Relaxed structures: MoSi2N4 on BiTeBr

In the stack, the two sheets are strained by up to about 3% to share a cell.

The stack (Bi4Br4Mo9N36Si18Te4), relaxed in r2SCAN+rVV10:
75
Lattice="8.6172 0 0 -4.3086 7.4627 0 0 0 27.8797" pbc="T T F"
Te 2.155 1.244 7.01
Te 6.462 1.244 7.01
Te 0 4.975 7.01
Te 4.309 4.974 7.01
Bi 4.309 0.001 8.75
Bi 2.155 3.731 8.75
Bi 6.462 3.731 8.75
Bi 0 0 8.752
Br -0.001 2.485 10.573
Br 4.309 2.488 10.574
Br -2.157 6.22 10.573
Br 2.156 6.22 10.57
N 1.746 0.999 13.913
N 4.619 0.998 13.916
N 7.491 0.999 13.914
N 0.311 3.488 13.92
N 3.181 3.488 13.916
N 6.055 3.487 13.913
N -1.125 5.974 13.92
N 1.745 5.974 13.925
N 4.618 5.974 13.914
Si 0.31 1.828 14.414
Si 3.182 1.828 14.414
Si 6.055 1.828 14.414
Si -1.126 4.316 14.417
Si 1.746 4.316 14.419
Si 4.619 4.316 14.414
Si -2.562 6.803 14.414
Si 0.31 6.803 14.419
Si 3.182 6.803 14.416
N 0.31 1.828 16.148
N 3.182 1.828 16.148
N 6.054 1.829 16.148
N -1.127 4.316 16.15
N 4.618 4.316 16.148
N -2.563 6.804 16.148
N 3.182 6.804 16.149
N 1.746 4.315 16.151
N 0.309 6.804 16.151
Mo 0.31 0.17 17.401
Mo 3.182 0.17 17.401
Mo 6.055 0.17 17.401
Mo -1.126 2.657 17.401
Mo 1.746 2.657 17.401
Mo 4.618 2.658 17.4
Mo -2.563 5.145 17.401
Mo 0.31 5.145 17.401
Mo 3.182 5.145 17.401
N 0.31 1.828 18.652
N 3.183 1.828 18.652
N 6.055 1.828 18.652
N -1.126 4.316 18.652
N 1.746 4.316 18.652
N 4.619 4.316 18.652
N -2.562 6.803 18.652
N 0.31 6.803 18.652
N 3.183 6.803 18.652
Si 0.31 1.829 20.384
Si 3.183 1.829 20.384
Si 6.055 1.829 20.384
Si -1.126 4.316 20.384
Si 1.746 4.316 20.384
Si 4.619 4.316 20.384
Si -2.562 6.804 20.384
Si 0.31 6.804 20.384
Si 3.183 6.804 20.384
N 1.747 0.999 20.887
N 4.619 0.999 20.887
N 7.491 0.999 20.887
N 0.31 3.487 20.887
N 3.183 3.487 20.887
N 6.055 3.487 20.888
N -1.126 5.974 20.887
N 1.747 5.974 20.887
N 4.619 5.974 20.887
